Relaxed structures from a DFT study of interstitial Li at the stacking fault (4,1) on (0001) in SiC (P63mc); 4H polytype

They can include metastable forms, forms that only their symmetry keeps from distorting, and reference structures, such as a clean host or a free molecule. Many lattices were held, and may come from another functional. Learned potentials proposed many of the starting structures, and made any amorphous part.

A periodic cell with the fault and a point defect at one site (108 C, 1 Li and 108 Si atoms, charge +1), relaxed in r2SCAN:
217
Lattice="9.2277 -5.3276 0 0 10.6552 0 0 0 22.6585" pbc="T T T"
Si 4.614 -2.663 0.001
Si 7.69 -2.663 0.002
Si 0 0.001 0.002
Si 3.076 0.001 0.002
Si 6.152 0.001 0.001
Si 1.538 2.664 0.002
Si 4.614 2.664 0.002
Si 7.69 2.664 0.001
Si 0 5.328 0.001
Si 3.076 5.328 0.001
Si 6.152 5.328 0.001
Si 1.538 7.992 0.002
C 4.613 -2.663 1.896
C 7.689 -2.663 1.898
C 0 0 1.899
C 3.076 0.001 1.899
C 6.151 0.001 1.896
C 1.538 2.664 1.899
C 4.614 2.664 1.898
C 7.69 2.664 1.896
C 0 5.327 1.896
C 3.076 5.328 1.896
C 6.152 5.329 1.896
C 1.538 7.992 1.898
Si 6.15 -3.551 2.514
Si 1.538 -0.888 2.515
Si 4.615 -0.888 2.513
Si 7.689 -0.887 2.514
Si -0.001 1.777 2.515
Si 3.076 1.777 2.515
Si 6.153 1.777 2.514
Si 1.538 4.441 2.513
Si 4.615 4.441 2.514
Si 7.689 4.44 2.513
Si 0 7.103 2.514
Si 3.076 7.103 2.514
C 6.15 -3.551 4.405
C 9.226 -3.551 4.411
C 4.616 -0.889 4.405
C 7.688 -0.886 4.405
C 3.077 1.777 4.411
C 6.154 1.777 4.405
C 1.538 4.442 4.405
C 4.616 4.441 4.405
C 7.688 4.439 4.405
C -0.001 7.102 4.405
C 3.076 7.102 4.405
C 1.538 9.766 4.411
Si 6.153 -1.776 5.033
Si 9.226 -1.768 5.024
Si 1.538 0.888 5.023
Si 4.621 0.886 5.024
Si 7.69 0.888 5.032
Si 9.222 3.547 5.024
Si 3.077 3.559 5.023
Si 6.151 3.551 5.033
Si 1.538 6.217 5.033
Si 4.614 6.216 5.032
Si 7.683 6.214 5.024
Si 3.081 8.875 5.024
C 6.151 -1.775 6.932
C 9.222 -1.759 6.923
C 1.538 0.888 6.926
C 4.631 0.884 6.923
C 7.69 0.888 6.931
C 9.215 3.539 6.923
C 3.081 3.569 6.923
C 6.152 3.552 6.933
C 1.538 6.216 6.932
C 4.614 6.216 6.931
C 7.672 6.212 6.923
C 3.088 8.866 6.923
Si 9.168 -3.517 7.505
Si 3.135 1.81 7.505
Si 1.538 9.699 7.504
Si 4.618 -0.89 7.555
Si 7.682 -0.88 7.557
Si 6.162 1.778 7.557
Si 9.224 1.766 7.557
Si 1.538 4.444 7.555
Si 4.621 4.448 7.556
Si 7.686 4.438 7.555
Si 3.079 7.093 7.556
Si 6.141 7.106 7.557
Li 1.538 0.888 8.816
C 9.223 -3.549 9.448
C 4.632 -0.898 9.447
C 7.695 -0.888 9.446
C 3.08 1.779 9.448
C 6.149 1.772 9.446
C 9.225 1.781 9.446
C 4.608 4.44 9.446
C 7.672 4.43 9.447
C 1.538 4.461 9.447
C 3.078 7.109 9.446
C 6.155 7.099 9.446
C 1.538 9.763 9.448
Si 7.682 -2.659 10.082
Si 3.136 -0.034 10.127
Si 6.162 -0.001 10.081
Si 9.223 0.01 10.081
Si 1.538 2.733 10.126
Si 4.621 2.669 10.082
Si 7.683 2.655 10.081
Si 3.08 5.338 10.081
Si 6.141 5.327 10.081
Si 9.168 5.293 10.126
Si 1.538 7.983 10.082
Si 4.62 7.983 10.081
C 4.615 -2.665 11.965
C 7.691 -2.664 11.965
C 3.082 -0.003 11.983
C 6.154 0 11.965
C 1.538 2.671 11.983
C 4.613 2.663 11.965
C 7.689 2.663 11.965
C -0.001 5.33 11.965
C 3.076 5.33 11.965
C 6.15 5.328 11.965
C 9.222 5.324 11.983
C 1.538 7.993 11.965
Si 6.152 -1.775 12.597
Si 9.221 -1.769 12.605
Si 1.538 0.888 12.602
Si 4.623 0.891 12.605
Si 7.69 0.888 12.599
Si 9.226 3.543 12.605
Si 3.083 3.558 12.605
Si 6.152 3.552 12.597
Si 1.538 6.215 12.597
Si 4.614 6.216 12.599
Si 7.681 6.218 12.605
Si 3.078 8.871 12.605
C 7.688 -4.438 14.483
C 6.152 -1.775 14.479
C 9.226 -1.774 14.483
C 1.538 0.888 14.479
C 4.616 0.889 14.483
C 7.69 0.888 14.48
C 3.078 3.553 14.483
C 6.152 3.552 14.479
C 1.538 6.216 14.479
C 4.614 6.216 14.48
C 0 8.878 14.483
C 3.076 8.878 14.483
Si 6.151 -3.55 15.116
Si 1.538 -0.888 15.115
Si 4.615 -0.888 15.115
Si 7.688 -0.887 15.116
Si -0.001 1.777 15.115
Si 3.077 1.777 15.115
Si 6.154 1.777 15.116
Si 1.538 4.441 15.115
Si 4.616 4.441 15.116
Si 7.689 4.44 15.115
Si 0 7.102 15.116
Si 3.076 7.102 15.116
C 6.152 -3.551 17.003
C 1.538 -0.887 17.002
C 4.614 -0.887 17.003
C 7.69 -0.887 17.003
C 0 1.776 17.002
C 3.076 1.776 17.002
C 6.152 1.777 17.003
C 1.538 4.44 17.003
C 4.615 4.44 17.003
C 7.69 4.44 17.002
C 0 7.104 17.003
C 3.076 7.104 17.003
Si 7.69 -4.439 17.633
Si 3.076 -1.775 17.633
Si 6.152 -1.775 17.634
Si 1.538 0.888 17.634
Si 4.614 0.889 17.633
Si 7.69 0.889 17.634
Si 0 3.552 17.633
Si 3.076 3.552 17.633
Si 6.152 3.552 17.634
Si 1.538 6.216 17.634
Si 4.614 6.216 17.634
Si 0 8.88 17.633
C 7.69 -4.439 19.524
C 3.076 -1.775 19.524
C 6.152 -1.775 19.524
C 1.538 0.888 19.524
C 4.614 0.888 19.524
C 7.69 0.888 19.524
C 0 3.552 19.524
C 3.076 3.552 19.524
C 6.152 3.552 19.524
C 1.538 6.216 19.524
C 4.614 6.216 19.524
C 0 8.88 19.524
Si 6.152 -3.551 20.147
Si 1.538 -0.887 20.147
Si 4.614 -0.887 20.147
Si 7.69 -0.888 20.147
Si 0 1.776 20.147
Si 3.076 1.776 20.147
Si 6.152 1.776 20.147
Si 1.538 4.44 20.147
Si 4.614 4.44 20.147
Si 7.69 4.44 20.147
Si 0 7.104 20.147
Si 3.076 7.104 20.147
C 6.152 -3.551 22.033
C 1.538 -0.887 22.034
C 4.613 -0.887 22.034
C 7.689 -0.887 22.033
C 0 1.776 22.034
C 3.076 1.776 22.034
C 6.152 1.777 22.033
C 1.538 4.44 22.033
C 4.614 4.44 22.033
C 7.69 4.44 22.033
C 0 7.104 22.033
C 3.076 7.104 22.033

A periodic cell with the fault and a point defect at one site (108 C, 1 Li and 108 Si atoms, charge +1), relaxed in r2SCAN:
217
Lattice="9.2277 -5.3276 0 0 10.6552 0 0 0 22.6585" pbc="T T T"
Si 4.614 -2.664 0.006
Si 7.69 -2.664 0.006
Si 0.001 0 0.006
Si 3.076 0 0.006
Si 6.152 0 0.006
Si 1.539 2.664 0.006
Si 4.614 2.664 0.006
Si 7.69 2.664 0.006
Si 0.001 5.327 0.006
Si 3.076 5.327 0.006
Si 6.152 5.327 0.006
Si 1.538 7.992 0.006
C 4.614 -2.664 1.899
C 7.69 -2.664 1.899
C 0 0 1.899
C 3.076 0 1.9
C 6.152 0 1.899
C 1.538 2.663 1.9
C 4.614 2.663 1.9
C 7.69 2.663 1.899
C 0.001 5.327 1.899
C 3.076 5.327 1.899
C 6.152 5.327 1.899
C 1.538 7.991 1.899
Si 6.152 -3.552 2.518
Si 1.538 -0.888 2.519
Si 4.614 -0.888 2.519
Si 7.69 -0.888 2.518
Si 0 1.775 2.519
Si 3.076 1.776 2.519
Si 6.152 1.775 2.519
Si 1.538 4.439 2.519
Si 4.614 4.439 2.519
Si 7.69 4.439 2.518
Si 0 7.103 2.518
Si 3.076 7.104 2.518
C 6.152 -3.552 4.407
C 1.538 -0.888 4.409
C 4.614 -0.888 4.409
C 7.69 -0.889 4.407
C 0 1.775 4.409
C 3.076 1.775 4.41
C 6.152 1.775 4.409
C 1.538 4.44 4.409
C 4.614 4.44 4.409
C 7.69 4.439 4.407
C 0 7.103 4.407
C 3.076 7.104 4.407
Si 3.076 -1.777 5.032
Si 6.154 -1.777 5.031
Si 1.538 0.887 5.033
Si 4.615 0.887 5.033
Si 7.691 0.887 5.032
Si 0 3.552 5.032
Si 3.076 3.552 5.033
Si 6.153 3.552 5.032
Si 9.226 3.551 5.032
Si 1.538 6.217 5.032
Si 4.614 6.217 5.032
Si 7.689 6.214 5.032
C 3.076 -1.777 6.931
C 6.155 -1.778 6.929
C 1.537 0.887 6.934
C 4.616 0.887 6.934
C 7.693 0.886 6.929
C 9.225 3.55 6.929
C 0 3.552 6.931
C 3.076 3.553 6.934
C 6.152 3.552 6.931
C 1.539 6.219 6.929
C 4.614 6.219 6.929
C 7.687 6.213 6.929
Si 6.152 -3.552 7.549
Si 9.221 -3.554 7.54
Si 4.619 -0.893 7.54
Si 7.69 -0.888 7.549
Si 3.076 1.775 7.539
Si 6.159 1.774 7.54
Si 1.536 4.446 7.54
Si 4.616 4.446 7.54
Si 7.69 4.439 7.549
Si 0 7.103 7.549
Si 3.076 7.103 7.55
Si 1.534 9.762 7.54
C 6.152 -3.552 9.443
C 9.211 -3.555 9.435
C 4.626 -0.901 9.435
C 7.689 -0.888 9.444
C 3.077 1.776 9.44
C 6.17 1.772 9.435
C 7.691 4.44 9.444
C 1.533 4.456 9.435
C 4.62 4.456 9.435
C 0.001 7.103 9.443
C 3.076 7.102 9.444
C 1.527 9.754 9.435
Si 3.076 -0.069 10.021
Si 1.479 2.698 10.021
Si 4.674 2.698 10.021
Si 7.68 -2.661 10.07
Si 6.156 -0.002 10.069
Si 9.221 0.008 10.07
Si 7.701 2.666 10.07
Si 3.076 5.332 10.069
Si 6.16 5.335 10.07
Si 9.225 5.325 10.069
Si 1.536 7.981 10.07
Si 4.617 7.981 10.07
Li 3.077 1.776 11.333
C 4.617 -2.659 11.96
C 7.694 -2.668 11.96
C 3.076 -0.005 11.965
C 6.17 -0.01 11.962
C 1.534 2.667 11.964
C 4.619 2.666 11.964
C 7.687 2.659 11.96
C 0.006 5.327 11.96
C 3.077 5.348 11.961
C 6.147 5.327 11.96
C 9.21 5.317 11.961
C 1.536 7.997 11.96
Si 6.159 -1.785 12.595
Si 9.22 -1.771 12.596
Si 1.478 0.853 12.641
Si 4.674 0.853 12.642
Si 7.701 0.887 12.595
Si 9.222 3.543 12.595
Si 3.076 3.621 12.641
Si 6.16 3.556 12.596
Si 1.534 6.226 12.595
Si 4.619 6.226 12.595
Si 7.68 6.215 12.595
Si 3.077 8.87 12.596
C 7.689 -4.44 14.478
C 3.077 -1.774 14.478
C 6.154 -1.777 14.478
C 1.533 0.885 14.497
C 4.621 0.885 14.497
C 7.692 0.888 14.478
C 0.002 3.551 14.478
C 3.077 3.559 14.497
C 6.151 3.551 14.478
C 1.538 6.217 14.478
C 4.615 6.218 14.478
C 0 8.878 14.478
Si 6.153 -3.552 15.117
Si 9.22 -3.549 15.124
Si 4.617 -0.897 15.124
Si 7.69 -0.888 15.116
Si 3.077 1.776 15.12
Si 6.162 1.779 15.124
Si 1.532 4.446 15.124
Si 4.621 4.446 15.124
Si 7.691 4.44 15.116
Si 0.001 7.104 15.117
Si 3.077 7.104 15.116
Si 1.537 9.759 15.124
C 6.153 -3.552 17.003
C 4.615 -0.89 17.006
C 7.69 -0.888 17.002
C -0.001 1.777 17.006
C 3.077 1.776 17.003
C 6.154 1.777 17.006
C 1.537 4.441 17.006
C 4.616 4.441 17.006
C 7.691 4.44 17.002
C 0.001 7.104 17.003
C 3.077 7.104 17.002
C 1.539 9.766 17.006
Si 7.689 -4.44 17.638
Si 3.077 -1.777 17.639
Si 6.154 -1.777 17.638
Si 1.538 0.888 17.638
Si 4.616 0.888 17.638
Si 7.692 0.888 17.638
Si -0.001 3.553 17.639
Si 3.077 3.553 17.638
Si 6.154 3.553 17.639
Si 1.538 6.217 17.638
Si 4.615 6.217 17.638
Si 0 8.879 17.638
C 7.69 -4.44 19.525
C 3.077 -1.776 19.526
C 6.153 -1.776 19.525
C 1.539 0.888 19.525
C 4.615 0.888 19.525
C 7.691 0.888 19.525
C 0 3.552 19.526
C 3.077 3.552 19.525
C 6.153 3.552 19.526
C 1.539 6.216 19.526
C 4.614 6.216 19.526
C 0 8.879 19.526
Si 6.152 -3.552 20.152
Si 1.538 -0.888 20.151
Si 4.615 -0.888 20.151
Si 7.69 -0.888 20.152
Si 0 1.776 20.151
Si 3.077 1.776 20.151
Si 6.153 1.776 20.151
Si 1.539 4.44 20.151
Si 4.615 4.44 20.151
Si 7.69 4.44 20.152
Si 0.001 7.104 20.152
Si 3.076 7.103 20.152
C 6.152 -3.552 22.035
C 1.539 -0.888 22.035
C 4.614 -0.888 22.035
C 7.69 -0.888 22.036
C 0.001 1.776 22.035
C 3.076 1.776 22.035
C 6.152 1.776 22.035
C 1.539 4.44 22.035
C 4.614 4.44 22.035
C 7.69 4.44 22.036
C 0 7.103 22.036
C 3.076 7.103 22.036
